Relaxed structures: Fm-3m RbI(100) on R-3m RbTmO2(0001)

6 cells of RbI(100) on 16 of RbTmO2(0001), with [03-1] along [1-100]; the film is strained by +4.8% and −4.6% in the plane and +0.2% along its normal. The learned potential PET-MAD placed the film on the substrate, for up to three pairs of terminations. DFT then relaxed up to 6 Å on each side of the interface, with the rest of the substrate held and the rest of the film rigid, and the same atoms of each slab alone.

The interface (30 I, 96 O, 78 Rb and 48 Tm atoms), relaxed in r2SCAN+rVV10:
252
Lattice="-10.2098 -5.8946 0 11.9115 -8.842 0 0 0 51.2" pbc="T T F"
Rb 3.277 -11.864 6.774
Rb -5.231 -8.917 6.774
Rb 1.575 -8.917 6.774
Rb 8.382 -8.917 6.774
Rb -6.933 -5.969 6.774
Rb -0.126 -5.969 6.774
Rb 6.68 -5.97 6.774
Rb -1.828 -3.022 6.774
O 5.041 -12.806 8.622
O -3.467 -9.858 8.622
O 3.34 -9.858 8.622
O 10.146 -9.858 8.622
O -5.168 -6.911 8.622
O 1.638 -6.911 8.622
O 8.445 -6.911 8.622
O -0.064 -3.964 8.622
O 1.742 -12.745 8.727
O 0.04 -9.797 8.727
O 6.847 -9.797 8.727
O -8.468 -6.85 8.727
O -1.662 -6.85 8.727
O 5.145 -6.85 8.727
O -3.363 -3.903 8.727
O 3.443 -3.903 8.727
Tm -1.697 -10.801 9.734
Tm 5.11 -10.801 9.734
Tm -3.398 -7.854 9.734
Tm 3.408 -7.854 9.734
Tm 10.215 -7.854 9.734
Tm -5.1 -4.907 9.734
Tm 1.707 -4.907 9.734
Tm 0.005 -1.959 9.734
Tm 3.39 -13.759 9.882
Tm 1.688 -10.812 9.882
Tm 8.495 -10.812 9.882
Tm -6.82 -7.865 9.882
Tm -0.013 -7.865 9.882
Tm 6.793 -7.865 9.882
Tm -1.715 -4.917 9.882
Tm 5.092 -4.917 9.882
O -0.038 -11.808 10.973
O 3.425 -11.773 11.026
O 6.769 -11.808 10.973
O -1.74 -8.861 10.973
O 5.067 -8.861 10.973
O 11.873 -8.861 10.973
O -5.083 -8.825 11.026
O 1.724 -8.825 11.026
O 8.53 -8.825 11.026
O -6.784 -5.878 11.026
O -3.441 -5.914 10.973
O 0.022 -5.878 11.026
O 3.365 -5.914 10.973
O 6.829 -5.878 11.026
O 1.664 -2.966 10.973
O -1.68 -2.93 11.026
Rb 1.702 -12.772 13.077
Rb -3.403 -9.824 13.077
Rb 0 -9.824 13.077
Rb 3.403 -9.824 13.077
Rb 6.806 -9.824 13.077
Rb -8.508 -6.877 13.077
Rb -5.105 -6.877 13.077
Rb -1.702 -6.877 13.077
Rb 1.702 -6.877 13.077
Rb 5.105 -6.877 13.077
Rb 8.508 -6.877 13.077
Rb -6.806 -3.93 13.077
Rb -3.403 -3.93 13.077
Rb 0 -3.93 13.077
Rb 3.403 -3.93 13.077
Rb -1.702 -0.982 13.077
O -1.702 -10.807 15.184
O 1.702 -10.807 15.184
O 5.105 -10.807 15.184
O -6.806 -7.859 15.184
O -3.403 -7.859 15.184
O 0 -7.859 15.184
O 3.403 -7.859 15.184
O 6.806 -7.859 15.184
O 10.21 -7.859 15.184
O -8.508 -4.912 15.184
O -5.105 -4.912 15.184
O -1.702 -4.912 15.184
O 1.702 -4.912 15.184
O 5.105 -4.912 15.184
O -3.403 -1.965 15.184
O 0 -1.965 15.184
Tm 0 -11.789 16.308
Tm 3.403 -11.789 16.308
Tm -5.105 -8.842 16.308
Tm -1.702 -8.842 16.308
Tm 1.702 -8.842 16.308
Tm 5.105 -8.842 16.308
Tm 8.508 -8.842 16.308
Tm -6.806 -5.895 16.308
Tm -3.403 -5.895 16.308
Tm 0 -5.895 16.308
Tm 3.403 -5.895 16.308
Tm 6.806 -5.895 16.308
Tm -5.105 -2.947 16.308
Tm -1.702 -2.947 16.308
Tm 1.702 -2.947 16.308
Tm 0 0 16.308
O 1.702 -12.772 17.431
O -3.403 -9.824 17.431
O 0 -9.824 17.431
O 3.403 -9.824 17.431
O 6.807 -9.824 17.431
O -8.508 -6.877 17.431
O -5.105 -6.877 17.431
O -1.702 -6.877 17.431
O 1.702 -6.877 17.431
O 5.105 -6.877 17.431
O 8.508 -6.877 17.431
O -6.806 -3.93 17.431
O -3.403 -3.93 17.431
O 0 -3.93 17.431
O 3.403 -3.93 17.431
O -1.702 -0.982 17.431
Rb -1.702 -10.807 19.538
Rb 1.702 -10.807 19.538
Rb 5.105 -10.807 19.538
Rb -6.806 -7.859 19.538
Rb -3.403 -7.859 19.538
Rb 0 -7.859 19.538
Rb 3.403 -7.859 19.538
Rb 6.806 -7.859 19.538
Rb 10.21 -7.859 19.538
Rb -8.508 -4.912 19.538
Rb -5.105 -4.912 19.538
Rb -1.702 -4.912 19.538
Rb 1.702 -4.912 19.538
Rb 5.105 -4.912 19.538
Rb -3.403 -1.965 19.538
Rb 0 -1.965 19.538
O 3.375 -11.807 21.625
O -5.13 -8.854 21.622
O 1.676 -8.857 21.619
O 8.482 -8.86 21.621
O -6.831 -5.91 21.624
O -0.025 -5.909 21.621
O 6.781 -5.911 21.619
O -1.729 -2.963 21.626
O 1.729 -14.719 21.675
O 0.034 -11.773 21.671
O -1.665 -8.82 21.671
O 5.136 -8.825 21.671
O -3.371 -5.875 21.676
O 3.439 -5.874 21.672
O -5.076 -2.933 21.672
O 1.736 -2.928 21.671
Tm -3.39 -9.816 22.695
Tm 3.415 -9.821 22.706
Tm -5.092 -6.869 22.706
Tm 1.716 -6.87 22.695
Tm 8.521 -6.875 22.7
Tm -6.798 -3.925 22.711
Tm 0.011 -3.921 22.701
Tm -1.692 -0.977 22.712
Tm 1.681 -12.784 22.84
Tm -0.012 -9.832 22.835
Tm 6.785 -9.837 22.826
Tm -8.524 -6.888 22.836
Tm -1.711 -6.883 22.847
Tm 5.092 -6.883 22.845
Tm -3.42 -3.942 22.839
Tm 3.394 -3.937 22.841
O -1.742 -10.83 23.813
O 5.058 -10.834 23.83
O -3.443 -7.886 23.823
O 3.356 -7.884 23.823
O 10.154 -7.889 23.838
O -5.151 -4.941 23.838
O 1.663 -4.936 23.82
O -0.042 -1.994 23.829
O 1.76 -10.771 23.93
O 8.558 -10.775 23.926
O -6.746 -7.825 23.933
O 0.069 -7.82 23.936
O 6.867 -7.823 23.927
O -8.453 -4.881 23.929
O -1.636 -4.878 23.932
O 5.176 -4.877 23.933
Rb 3.479 -11.754 25.719
Rb -4.966 -8.761 25.72
Rb 1.818 -8.759 25.708
Rb 8.53 -8.826 25.709
Rb -6.723 -5.853 25.723
Rb 0.178 -5.792 25.72
Rb 6.991 -5.799 25.707
Rb -1.612 -2.893 25.718
I 3.107 -13.511 29.575
I -0.987 -10.606 29.606
I 6.196 -9.088 29.585
I -4.974 -7.645 29.592
Rb -1.451 -6.955 29.623
I 2.086 -6.217 29.552
Rb -5.282 -3.908 29.601
I -1.768 -3.214 29.64
Rb 1.735 -2.499 29.578
Rb 2.608 -9.858 29.714
Rb 9.768 -8.336 29.688
Rb 5.642 -5.465 29.686
Rb 3.058 -13.548 33.27
Rb -0.949 -10.594 33.273
I 2.612 -9.862 33.315
Rb 6.169 -9.12 33.265
I 9.72 -8.379 33.309
Rb -4.921 -7.643 33.273
I -1.381 -6.916 33.285
Rb 2.158 -6.178 33.258
I 5.706 -5.439 33.305
I -5.32 -3.958 33.277
Rb -1.781 -3.228 33.29
I 1.756 -2.496 33.267
I 3.035 -13.548 36.935
I -0.935 -10.6 36.935
Rb 2.61 -9.864 36.935
I 6.155 -9.127 36.935
Rb 9.7 -8.39 36.935
I -4.906 -7.653 36.935
Rb -1.361 -6.916 36.935
I 2.184 -6.18 36.935
Rb 5.729 -5.443 36.935
Rb -5.331 -3.969 36.935
I -1.786 -3.232 36.935
Rb 1.759 -2.495 36.935
Rb 3.045 -13.539 40.604
Rb -0.925 -10.592 40.604
I 2.605 -9.863 40.598
Rb 6.165 -9.118 40.604
I 9.695 -8.389 40.598
Rb -4.896 -7.644 40.604
I -1.366 -6.916 40.598
Rb 2.194 -6.171 40.604
I 5.724 -5.442 40.598
I -5.336 -3.968 40.598
Rb -1.776 -3.223 40.604
I 1.754 -2.495 40.598
Rb 2.61 -9.862 44.246
Rb 9.7 -8.388 44.246
Rb -1.36 -6.914 44.246
Rb 5.73 -5.441 44.246
Rb -5.331 -3.967 44.246
Rb 1.759 -2.494 44.246
I 3.034 -13.547 44.27
I -0.937 -10.6 44.27
I 6.153 -9.126 44.27
I -4.907 -7.652 44.27
I 2.183 -6.178 44.27
I -1.788 -3.231 44.27

The strained slab of Fm-3m RbI(100) alone (30 I and 30 Rb atoms), relaxed in r2SCAN+rVV10:
60
Lattice="-10.2098 -5.8946 0 11.9115 -8.842 0 0 0 28" pbc="T T F"
I 3.023 -13.533 6.669
I -0.948 -10.584 6.663
Rb 2.599 -9.855 6.718
I 6.141 -9.113 6.662
Rb 9.692 -8.377 6.72
I -4.918 -7.64 6.668
Rb -1.373 -6.906 6.713
I 2.171 -6.165 6.666
Rb 5.718 -5.433 6.714
Rb -5.339 -3.958 6.712
I -1.8 -3.217 6.671
Rb 1.75 -2.487 6.719
Rb 3.041 -13.554 10.333
Rb -0.934 -10.601 10.336
Rb 6.159 -9.129 10.334
Rb -4.904 -7.654 10.337
I -1.362 -6.914 10.35
Rb 2.187 -6.185 10.333
I 5.728 -5.44 10.349
I -5.331 -3.967 10.349
Rb -1.783 -3.234 10.341
I 1.759 -2.497 10.35
I 2.61 -9.864 10.351
I 9.7 -8.388 10.351
I 3.042 -13.558 14.003
I -0.928 -10.611 14.003
Rb 2.617 -9.874 14.003
I 6.162 -9.137 14.003
Rb 9.707 -8.4 14.003
I -4.899 -7.663 14.003
Rb -1.354 -6.927 14.003
I 2.191 -6.19 14.003
Rb 5.736 -5.453 14.003
Rb -5.324 -3.979 14.003
I -1.779 -3.242 14.003
Rb 1.766 -2.506 14.003
Rb 3.052 -13.549 17.671
Rb -0.919 -10.602 17.671
I 2.611 -9.873 17.665
Rb 6.172 -9.128 17.671
I 9.702 -8.4 17.665
Rb -4.889 -7.655 17.671
I -1.359 -6.926 17.665
Rb 2.201 -6.181 17.671
I 5.731 -5.452 17.665
I -5.329 -3.979 17.665
Rb -1.769 -3.234 17.671
I 1.761 -2.505 17.665
I 3.041 -13.557 21.338
I -0.93 -10.61 21.338
Rb 2.617 -9.872 21.313
I 6.16 -9.136 21.338
Rb 9.707 -8.398 21.313
I -4.9 -7.662 21.338
Rb -1.354 -6.925 21.313
I 2.19 -6.189 21.338
Rb 5.737 -5.451 21.313
Rb -5.324 -3.977 21.313
I -1.781 -3.241 21.338
Rb 1.766 -2.504 21.313
